Relaxed structures from a DFT study of gaseous SiHMe3; name: trimethylsilane

They can include metastable forms and fragments. An ion may have rearranged or come apart. Learned potentials proposed many of the starting structures.

The cation of SiHMe3 (3 C, 10 H and 1 Si atoms, charge +1, doublet), relaxed in ωB97X-D3(BJ):
14
pbc="F F F"
Si -0.374 -0.429 -0.252
H -1.761 -0.643 -0.716
C 0.084 -1.187 1.353
H -0.708 -1.085 2.11
H 1.034 -0.796 1.746
H 0.221 -2.27 1.162
C -0.71 1.69 0.374
H -1.496 1.505 1.116
H -1.009 2.087 -0.605
H 0.3 1.921 0.737
C 0.903 -0.204 -1.546
H 0.559 0.435 -2.373
H 1.849 0.185 -1.14
H 1.107 -1.208 -1.966
